Relaxed surfaces of Ru4HfTa4Mg5Na2 (P4mm)

Miller indices refer to the conventional cell with roughly a = 3.2 Å, c = 30.9 Å. A slab's termination, or an adsorbate's site, needn't be the most stable one. Unless it was free, the lattice is the bulk crystal's, which may come from another functional.

A (001) slab (1 Hf, 5 Mg, 2 Na, 4 Ru and 4 Ta atoms), relaxed in r2SCAN with the first 12 atoms held:
16
Lattice="3.1922 0 0 0 3.1922 0 0 0 42.7828" pbc="T T F"
Mg 1.596 1.596 12.29
Ru 0 0 13.889
Hf 1.596 1.596 15.322
Ru 0 0 17.107
Ta 1.596 1.596 18.6
Ta 0 0 20.36
Ru 1.596 1.596 21.942
Ta 0 0 23.523
Ta 1.596 1.596 25.29
Ru 0 0 26.695
Mg 1.596 1.596 28.343
Mg 0 0 30.467
Na 1.596 1.596 7.499
Mg 0 0 10.118
Mg 1.596 1.596 32.672
Na 0 0 35.263

A (110) slab (5 Hf, 25 Mg, 10 Na, 20 Ru and 20 Ta atoms), relaxed in r2SCAN:
80
Lattice="4.5144 0 0 0 30.8571 0 0 0 24.0288" pbc="T T F"
Na 2.257 20.802 6.568
Na 0 25.054 6.575
Mg 0 14.234 7.257
Mg 2.257 16.282 7.316
Mg 2.257 27.565 7.296
Mg 0 29.498 7.321
Hf 0 1.63 7.372
Mg 0 18.436 7.408
Ru 2.257 0.156 7.529
Ru 2.257 3.38 7.646
Ta 0 4.744 7.576
Ta 2.257 6.537 7.562
Ta 2.257 9.562 7.567
Ta 0 11.293 7.576
Ru 2.257 12.571 7.595
Ru 0 8.044 7.74
Na 0 21.314 9.286
Na 2.257 24.573 9.273
Mg 2.257 18.538 9.645
Mg 0 27.254 9.609
Ru 0 0.107 9.705
Hf 2.257 1.515 9.704
Ru 0 12.762 9.746
Mg 2.257 14.37 9.711
Mg 0 16.357 9.653
Mg 2.257 29.373 9.737
Ru 0 3.252 9.764
Ta 2.257 4.736 9.763
Ta 0 6.467 9.768
Ru 2.257 8.029 9.816
Ta 0 9.603 9.788
Ta 2.257 11.354 9.777
Ru 2.257 0.04 12.014
Hf 0 1.464 12.014
Ru 2.257 3.23 12.014
Ta 0 4.715 12.014
Ta 2.257 6.461 12.014
Ru 0 8.04 12.014
Ta 2.257 9.612 12.014
Ta 0 11.383 12.014
Ru 2.257 12.808 12.014
Mg 0 14.41 12.014
Mg 2.257 16.442 12.014
Mg 0 18.598 12.014
Na 2.257 21.287 12.014
Na 0 24.499 12.014
Mg 2.257 27.167 12.014
Mg 0 29.311 12.014
Ru 2.257 8.029 14.213
Ta 0 9.603 14.241
Ru 0 0.107 14.323
Hf 2.257 1.515 14.325
Ru 0 3.252 14.265
Ta 2.257 4.736 14.266
Ta 0 6.467 14.26
Ta 2.257 11.354 14.252
Ru 0 12.762 14.282
Mg 2.257 14.37 14.318
Mg 2.257 29.373 14.292
Mg 0 16.357 14.376
Mg 2.257 18.538 14.383
Mg 0 27.254 14.419
Na 0 21.314 14.743
Na 2.257 24.573 14.755
Ru 0 8.044 16.289
Ru 2.257 3.38 16.382
Ru 2.257 12.571 16.434
Ru 2.257 0.156 16.5
Ta 0 4.744 16.453
Ta 2.257 6.537 16.467
Ta 2.257 9.562 16.462
Ta 0 11.293 16.453
Mg 0 18.436 16.621
Hf 0 1.63 16.657
Mg 2.257 16.282 16.713
Mg 2.257 27.565 16.732
Mg 0 29.498 16.708
Mg 0 14.234 16.772
Na 2.257 20.802 17.46
Na 0 25.054 17.454

A (104) slab (4 Hf, 20 Mg, 8 Na, 16 Ru and 16 Ta atoms), relaxed in r2SCAN with the first 24 atoms held:
64
Lattice="3.1922 0 0 0 33.3946 0 0 0 26.5595" pbc="T T F"
Ru 0 9.387 11.294
Na 1.596 21.994 11.329
Hf 1.596 30.441 11.37
Na 0 18.543 11.628
Ta 0 2.313 11.822
Mg 1.596 15.504 12.098
Ta 1.596 7.479 12.232
Ru 0 28.508 12.297
Ta 1.596 0.076 12.623
Mg 0 12.872 12.737
Ta 0 5.235 13.031
Mg 1.596 26.419 13.16
Mg 1.596 10.299 13.399
Ru 0 31.481 13.527
Mg 0 23.832 13.817
Ru 1.596 3.164 13.901
Ru 0 8.166 14.244
Na 1.596 20.773 14.279
Hf 1.596 29.221 14.32
Na 0 17.322 14.578
Ta 0 1.092 14.771
Mg 1.596 14.284 15.048
Ta 1.596 6.258 15.182
Ru 0 27.287 15.247
Mg 1.596 10.683 6.554
Mg 0 28.431 7.238
Na 1.596 25.351 7.754
Ru 0 0.433 7.914
Ru 1.596 5.377 8.378
Mg 0 13.24 8.372
Na 0 19.012 8.391
Hf 1.596 31.731 8.367
Ru 0 10.55 8.558
Ta 0 3.49 8.863
Mg 1.596 15.951 9.05
Ta 1.596 8.727 9.276
Ru 0 29.886 9.344
Ta 1.596 1.278 9.7
Ta 0 6.431 10.105
Mg 1.596 27.722 10.079
Mg 1.596 11.547 10.492
Ru 0 32.681 10.617
Mg 0 25.147 10.848
Ru 1.596 4.323 11.019
Ta 1.596 32.277 15.555
Ta 0 4.012 15.943
Mg 0 11.639 15.856
Mg 1.596 25.174 16.097
Mg 1.596 9.039 16.401
Ru 0 30.279 16.482
Ru 1.596 1.978 16.744
Ru 0 6.785 17.177
Hf 1.596 27.952 17.373
Na 1.596 20.452 17.664
Ta 0 33.352 17.762
Na 0 14.32 18.026
Ta 1.596 4.941 18.103
Ru 0 26.056 18.073
Mg 0 23.487 18.345
Ta 1.596 31.13 18.308
Ta 0 2.721 18.744
Mg 1.596 11.384 18.683
Mg 0 8.677 19.05
Mg 1.596 25.985 20.067

A (112) slab (5 Hf, 25 Mg, 10 Na, 20 Ru and 20 Ta atoms), relaxed in r2SCAN with the first 34 atoms held:
80
Lattice="4.5144 0 0 0 31.1856 0 0 0 27.9556" pbc="T T F"
Ta 0 5.091 11.595
Ru 2.257 6.656 11.824
Na 0 23.225 11.967
Ta 0 8.22 12.053
Ta 2.257 9.969 12.309
Mg 2.257 25.847 12.35
Ru 0 11.358 12.512
Mg 0 27.964 12.66
Mg 2.257 12.99 12.751
Ru 2.257 29.547 12.892
Mg 0 15.091 13.058
Hf 0 30.964 13.099
Ru 2.257 1.545 13.358
Mg 2.257 17.256 13.375
Ta 0 3.022 13.574
Ta 2.257 4.764 13.829
Na 0 19.856 13.755
Ru 0 6.329 14.057
Na 2.257 22.898 14.2
Ta 2.257 7.893 14.286
Ta 0 9.642 14.542
Mg 0 25.52 14.584
Ru 2.257 11.032 14.745
Mg 2.257 27.637 14.894
Mg 0 12.663 14.984
Ru 0 29.22 15.125
Mg 2.257 14.764 15.292
Hf 2.257 30.637 15.333
Ru 0 1.218 15.591
Mg 0 16.929 15.608
Ta 2.257 2.695 15.807
Na 2.257 19.529 15.989
Ta 0 4.437 16.062
Ru 2.257 6.002 16.291
Na 0 25.153 6.45
Mg 2.257 27.097 7.742
Mg 0 28.926 8.043
Hf 0 0.663 8.543
Ru 2.257 30.363 8.477
Ru 2.257 2.342 9.061
Ta 0 3.707 9.186
Na 2.257 23.928 9.232
Ta 2.257 5.493 9.432
Ru 0 6.962 9.805
Ta 2.257 8.501 9.868
Mg 0 26.367 9.983
Ta 0 10.245 10.14
Ru 2.257 11.508 10.359
Mg 0 13.24 10.377
Mg 2.257 28.406 10.428
Ru 0 29.986 10.626
Hf 2.257 0.196 10.831
Mg 2.257 15.339 10.763
Na 2.257 20.07 10.871
Ru 0 1.909 11.14
Mg 0 17.49 11.186
Ta 2.257 3.378 11.351
Ta 0 7.547 16.493
Ta 2.257 9.28 16.755
Mg 2.257 25.414 16.928
Ru 0 10.671 16.976
Na 0 22.74 17.068
Mg 2.257 12.273 17.222
Mg 0 27.417 17.242
Ru 2.257 28.984 17.294
Mg 0 14.25 17.564
Ru 2.257 1.018 17.673
Hf 0 30.419 17.651
Ta 0 2.367 17.959
Mg 2.257 16.366 17.957
Ta 2.257 4.167 18.24
Ru 0 5.696 18.305
Ta 2.257 7.177 18.686
Na 0 18.858 18.739
Ta 0 8.907 18.92
Ru 2.257 10.184 19.08
Mg 0 11.77 19.635
Mg 2.257 13.736 19.894
Mg 0 15.805 20.138
Na 2.257 17.515 21.584

A (111) slab (5 Hf, 25 Mg, 10 Na, 20 Ru and 20 Ta atoms), relaxed in r2SCAN with the first 29 atoms held:
80
Lattice="4.5144 0 0 2.2572 30.9395 0 0 0 26.0317" pbc="T T F"
Ta 4.514 10.872 11.049
Ru 2.257 12.272 11.152
Mg 4.514 13.916 11.272
Mg 2.257 16.035 11.427
Mg 4.514 18.217 11.586
Na 2.257 20.837 11.778
Na 4.514 23.903 12.002
Mg 2.257 26.546 12.196
Mg 4.514 28.68 12.352
Ru 2.257 30.276 12.469
Hf 2.257 0.765 12.573
Ru 4.514 2.545 12.703
Ta 2.257 4.034 12.812
Ta 4.514 5.79 12.941
Ru 2.257 7.367 13.056
Ta 4.514 8.944 13.171
Ta 2.257 10.707 13.3
Ru 4.514 12.108 13.403
Mg 2.257 13.752 13.523
Mg 4.514 15.87 13.678
Mg 2.257 18.052 13.838
Na 4.514 20.673 14.029
Na 2.257 23.739 14.254
Mg 4.514 26.382 14.447
Mg 2.257 28.516 14.603
Ru 4.514 30.111 14.72
Hf 4.514 0.6 14.824
Ru 2.257 2.381 14.954
Ta 4.514 3.87 15.063
Na 4.514 25.158 6.57
Mg 2.257 27.409 7.517
Mg 4.514 29.287 7.688
Hf 2.257 1.317 7.966
Ru 2.257 30.772 8.006
Ru 4.514 3.038 8.365
Ta 2.257 4.407 8.398
Ta 4.514 6.203 8.516
Ta 4.514 9.227 8.735
Ru 2.257 7.696 8.796
Ta 2.257 10.981 8.872
Mg 2.257 13.992 8.891
Na 4.514 20.868 8.886
Ru 4.514 12.258 8.993
Mg 4.514 16.128 9.128
Na 2.257 24.244 9.283
Mg 2.257 18.305 9.388
Mg 4.514 26.854 9.802
Mg 2.257 28.956 10.087
Ru 4.514 30.55 10.176
Hf 4.514 1.017 10.279
Ru 2.257 2.748 10.467
Ta 4.514 4.231 10.574
Ta 2.257 5.967 10.707
Ru 4.514 7.527 10.862
Ta 2.257 9.108 10.945
Ta 2.257 5.606 15.183
Ru 4.514 7.18 15.248
Ta 2.257 8.75 15.389
Ta 4.514 10.5 15.531
Ru 2.257 11.905 15.654
Mg 4.514 13.522 15.791
Mg 2.257 15.539 15.984
Mg 4.514 17.711 16.196
Na 2.257 20.388 16.761
Mg 2.257 26.447 16.79
Ru 2.257 30.034 16.899
Ru 4.514 2.332 17.047
Mg 4.514 28.464 16.958
Na 4.514 23.795 17.142
Hf 2.257 0.549 17.153
Ta 2.257 3.695 17.235
Ru 2.257 7.035 17.315
Ta 4.514 5.511 17.377
Ta 4.514 8.536 17.597
Ta 2.257 10.277 17.715
Ru 4.514 11.557 17.787
Mg 2.257 13.206 18.21
Mg 4.514 15.243 18.317
Mg 2.257 17.358 18.403
Na 4.514 19.416 19.507

A (112) slab (5 Hf, 25 Mg, 10 Na, 20 Ru and 20 Ta atoms), relaxed in r2SCAN with the first 33 atoms held:
80
Lattice="4.5144 0 0 0 31.1856 0 0 0 27.5719" pbc="T T F"
Na 2.257 23.552 11.583
Ta 2.257 8.547 11.669
Ta 0 10.296 11.925
Mg 0 26.174 11.967
Ru 2.257 11.685 12.128
Mg 2.257 28.291 12.277
Mg 0 13.316 12.367
Ru 0 29.874 12.508
Hf 2.257 0.105 12.716
Mg 2.257 15.418 12.675
Ru 0 1.872 12.974
Mg 0 17.583 12.991
Ta 2.257 3.349 13.19
Ta 0 5.091 13.445
Na 2.257 20.183 13.372
Ru 2.257 6.656 13.674
Na 0 23.225 13.817
Ta 0 8.22 13.903
Ta 2.257 9.969 14.159
Mg 2.257 25.847 14.2
Ru 0 11.358 14.362
Mg 0 27.964 14.51
Mg 2.257 12.99 14.6
Ru 2.257 29.547 14.742
Mg 0 15.091 14.908
Hf 0 30.964 14.949
Ru 2.257 1.545 15.207
Mg 2.257 17.256 15.225
Ta 0 3.022 15.423
Na 0 19.856 15.605
Ta 2.257 4.764 15.678
Ru 0 6.329 15.907
Na 2.257 22.898 16.05
Mg 0 27.433 7.345
Mg 2.257 29.268 7.638
Hf 2.257 1.002 8.15
Ru 0 30.706 8.097
Ru 0 2.681 8.686
Ta 2.257 4.042 8.813
Na 0 24.295 8.828
Ta 0 5.819 9.059
Ru 2.257 7.292 9.438
Ta 0 8.825 9.492
Mg 2.257 26.727 9.55
Ta 2.257 10.571 9.755
Ru 0 11.836 9.978
Mg 2.257 13.567 9.992
Mg 0 28.744 10.049
Ru 2.257 30.317 10.225
Hf 0 0.528 10.447
Mg 0 15.665 10.383
Na 0 20.401 10.493
Ru 2.257 2.237 10.761
Mg 2.257 17.816 10.808
Ta 0 3.711 10.975
Ta 2.257 5.432 11.228
Ru 0 6.977 11.496
Ta 2.257 7.873 16.108
Ta 0 9.606 16.372
Ru 2.257 10.998 16.593
Mg 0 25.627 16.553
Mg 0 12.601 16.844
Mg 2.257 27.724 16.848
Ru 0 29.313 16.912
Mg 2.257 14.591 17.185
Ru 0 1.342 17.288
Hf 2.257 30.74 17.265
Ta 2.257 2.692 17.576
Mg 0 16.722 17.561
Ta 0 4.492 17.857
Ru 2.257 6.023 17.923
Ta 0 7.502 18.304
Na 2.257 19.304 18.281
Ta 2.257 9.233 18.535
Ru 0 10.506 18.698
Na 0 22.432 18.767
Mg 2.257 12.114 19.24
Mg 0 14.121 19.496
Mg 2.257 16.211 19.748
Na 0 18.235 20.934

A (113) slab (5 Hf, 25 Mg, 10 Na, 20 Ru and 20 Ta atoms), relaxed in r2SCAN with the first 38 atoms held:
80
Lattice="4.5144 0 0 2.2572 31.5914 0 0 0 28.643" pbc="T T F"
Ta 4.514 4.38 11.893
Mg 2.257 14.736 11.855
Mg 4.514 25.515 11.909
Ru 2.257 5.925 12.232
Mg 4.514 16.873 12.324
Mg 2.257 27.605 12.368
Ta 4.514 7.469 12.571
Ru 4.514 29.167 12.711
Na 2.257 19.44 12.887
Ta 2.257 9.196 12.95
Hf 2.257 30.566 13.018
Ru 4.514 10.567 13.251
Ru 2.257 0.719 13.401
Na 4.514 22.443 13.546
Mg 2.257 12.178 13.604
Ta 4.514 2.177 13.721
Ta 2.257 3.896 14.098
Mg 4.514 14.252 14.06
Mg 2.257 25.031 14.114
Ru 4.514 5.441 14.437
Mg 2.257 16.389 14.529
Mg 4.514 27.121 14.573
Ta 2.257 6.985 14.776
Ru 2.257 28.684 14.916
Na 4.514 18.956 15.092
Ta 4.514 8.712 15.155
Hf 4.514 30.082 15.223
Ru 2.257 10.084 15.456
Ru 4.514 0.235 15.605
Mg 4.514 11.694 15.809
Na 2.257 21.959 15.751
Ta 2.257 1.693 15.925
Ta 4.514 3.413 16.303
Mg 2.257 13.768 16.264
Mg 4.514 24.547 16.319
Ru 2.257 4.958 16.642
Mg 4.514 15.906 16.733
Mg 2.257 26.637 16.778
Mg 4.514 27.167 7.35
Mg 2.257 28.928 7.805
Ru 4.514 30.309 8.362
Hf 4.514 0.195 8.523
Na 4.514 23.935 8.451
Ru 2.257 1.823 9.176
Ta 4.514 3.173 9.393
Mg 2.257 26.257 9.512
Ta 2.257 4.932 9.762
Ru 4.514 6.378 10.241
Na 4.514 19.973 10.208
Mg 4.514 28.215 10.173
Ta 2.257 7.902 10.412
Ru 2.257 29.766 10.464
Ta 4.514 9.624 10.802
Hf 4.514 31.145 10.783
Na 2.257 23.037 11.021
Ru 2.257 10.861 11.114
Ru 4.514 1.236 11.216
Mg 4.514 12.608 11.274
Ta 2.257 2.69 11.531
Ta 4.514 6.48 16.951
Ru 4.514 28.274 17.048
Ta 2.257 8.186 17.337
Hf 2.257 29.664 17.504
Na 2.257 18.35 17.594
Ru 4.514 9.559 17.661
Ru 4.514 31.466 17.663
Ta 4.514 1.201 18.046
Mg 2.257 11.123 18.021
Na 4.514 21.383 18.438
Ta 2.257 2.98 18.455
Mg 4.514 13.024 18.492
Ru 4.514 4.502 18.628
Ta 2.257 5.95 19.116
Mg 2.257 15.079 19.13
Ta 4.514 7.655 19.471
Ru 2.257 8.919 19.726
Na 4.514 17.475 20.144
Mg 4.514 10.42 20.425
Mg 2.257 12.26 20.817
Mg 4.514 14.264 21.198

A (103) slab (4 Hf, 20 Mg, 8 Na, 16 Ru and 16 Ta atoms), relaxed in r2SCAN with the first 23 atoms held:
64
Lattice="3.1922 0 0 0 32.309 0 0 0 26.4646" pbc="T T F"
Ru 0 28.52 10.918
Na 0 18.535 11.162
Ru 0 9.387 11.665
Ru 1.596 4.374 11.781
Mg 1.596 15.552 11.907
Ru 0 31.592 11.872
Mg 1.596 26.519 11.968
Ta 0 2.391 12.836
Ta 1.596 7.572 12.773
Mg 0 12.99 12.783
Mg 0 24.002 12.859
Hf 1.596 29.414 12.867
Na 1.596 20.998 13.597
Mg 1.596 10.488 13.678
Ta 1.596 0.236 13.839
Ta 0 5.411 13.774
Ru 0 27.573 13.967
Na 0 17.589 14.211
Ru 0 8.44 14.714
Ru 1.596 3.428 14.829
Ru 0 30.646 14.921
Mg 1.596 14.606 14.956
Mg 1.596 25.572 15.017
Na 1.596 23.448 7.279
Mg 1.596 11.806 7.412
Ta 0 7.365 7.839
Ta 1.596 2.021 7.882
Na 0 19.655 7.882
Ru 0 29.933 7.992
Ru 0 9.877 8.439
Mg 1.596 27.734 8.733
Ru 0 0.355 8.819
Ru 1.596 5.43 8.834
Mg 1.596 16.559 8.851
Mg 0 13.94 9.506
Ta 0 3.393 9.693
Mg 0 25.237 9.727
Ta 1.596 8.449 9.814
Hf 1.596 30.478 9.837
Na 1.596 22.143 10.364
Mg 1.596 11.372 10.472
Ta 0 6.313 10.737
Ta 1.596 1.223 10.786
Ta 1.596 6.591 15.801
Ta 0 1.427 15.869
Hf 1.596 28.499 15.92
Mg 0 12.069 15.981
Mg 0 23.042 15.973
Mg 1.596 9.52 16.737
Ta 0 4.401 16.85
Na 1.596 19.848 16.933
Ta 1.596 31.574 16.937
Ru 0 26.695 17.214
Ru 1.596 2.351 17.783
Ru 0 7.34 17.781
Na 0 15.104 17.89
Ru 0 29.694 17.87
Mg 1.596 24.738 18.21
Ta 1.596 5.665 18.706
Ta 0 0.635 18.758
Mg 1.596 12.163 18.782
Mg 0 22.083 18.941
Hf 1.596 27.897 18.94
Mg 0 9.501 19.386

A (102) slab (4 Hf, 20 Mg, 8 Na, 16 Ru and 16 Ta atoms), relaxed in r2SCAN with the first 22 atoms held:
64
Lattice="3.1922 0 0 0 31.5106 0 0 0 27.4052" pbc="T T F"
Ru 0 30.212 11.8
Ru 1.596 6.911 11.869
Mg 0 15.582 12.033
Na 1.596 23.632 12.069
Ru 0 1.852 12.452
Ta 1.596 10.19 12.547
Na 0 20.298 13.009
Mg 1.596 28.322 13.039
Ta 0 5.038 13.111
Mg 1.596 13.179 13.166
Hf 1.596 31.291 13.653
Ta 0 8.135 13.752
Mg 1.596 17.402 14.039
Mg 0 25.904 14.168
Ta 1.596 2.991 14.317
Ru 0 11.241 14.395
Ru 0 29.565 14.926
Ru 1.596 6.264 14.995
Mg 0 14.936 15.159
Na 1.596 22.985 15.195
Ru 0 1.206 15.578
Ta 1.596 9.543 15.673
Mg 0 29.082 7.115
Ta 0 9.4 7.643
Ru 0 11.841 7.854
Mg 1.596 18.771 7.871
Na 1.596 26.117 8.095
Ta 1.596 4.196 8.224
Mg 0 16.269 8.814
Ru 0 31.213 8.767
Ru 1.596 7.652 8.866
Ru 0 2.62 9.314
Ta 1.596 10.782 9.496
Na 0 21.158 9.62
Mg 1.596 13.733 9.756
Mg 1.596 29.148 9.791
Ta 0 5.718 9.904
Hf 1.596 0.529 10.52
Ta 0 8.745 10.653
Mg 1.596 18.082 10.92
Mg 0 26.702 11.017
Ta 1.596 3.666 11.188
Ru 0 11.918 11.294
Ta 0 4.374 16.221
Mg 1.596 12.535 16.333
Na 0 19.684 16.317
Mg 1.596 27.713 16.256
Hf 1.596 30.696 16.787
Ta 0 7.429 16.881
Mg 1.596 16.718 17.132
Mg 0 25.219 17.394
Ta 1.596 2.34 17.494
Ru 0 10.453 17.627
Ru 1.596 5.494 18.036
Ru 0 29.034 18.273
Mg 0 14.471 18.527
Ru 0 0.571 18.617
Ta 1.596 8.76 18.641
Na 1.596 22.334 18.713
Ta 0 3.885 19.174
Mg 1.596 11.945 19.307
Mg 1.596 27.174 19.332
Na 0 18.624 19.488
Hf 1.596 30.415 19.869
